Relaxed structures from a DFT study of a free-standing (001) film of 7 cation layers cut from rutile (P42/mnm) GeO2; bare

They can include metastable forms, forms that only their symmetry keeps from distorting, and reference structures, such as a clean host or a free molecule. Many lattices were held, and may come from another functional. Learned potentials proposed many of the starting structures, and made any amorphous part.

A film (7 Ge and 14 O atoms), relaxed in r2SCAN+rVV10:
21
Lattice="4.4042 0 0 0 4.4042 0 0 0 22.9" pbc="T T F"
O 1.248 1.221 6.983
O 3.176 3.149 6.983
Ge 0.009 4.388 7.331
Ge 2.211 2.186 8.422
O 3.524 0.874 8.619
O 0.899 3.498 8.619
O 1.353 1.327 9.986
O 3.07 3.045 9.986
Ge 0.009 4.388 10.059
O 3.552 0.846 11.45
Ge 2.211 2.186 11.45
O 0.871 3.526 11.45
Ge 0.009 4.389 12.841
O 1.353 1.327 12.914
O 3.07 3.045 12.914
O 3.524 0.874 14.281
O 0.899 3.498 14.281
Ge 2.211 2.187 14.478
Ge 0.01 4.389 15.569
O 1.249 1.221 15.917
O 3.177 3.15 15.917
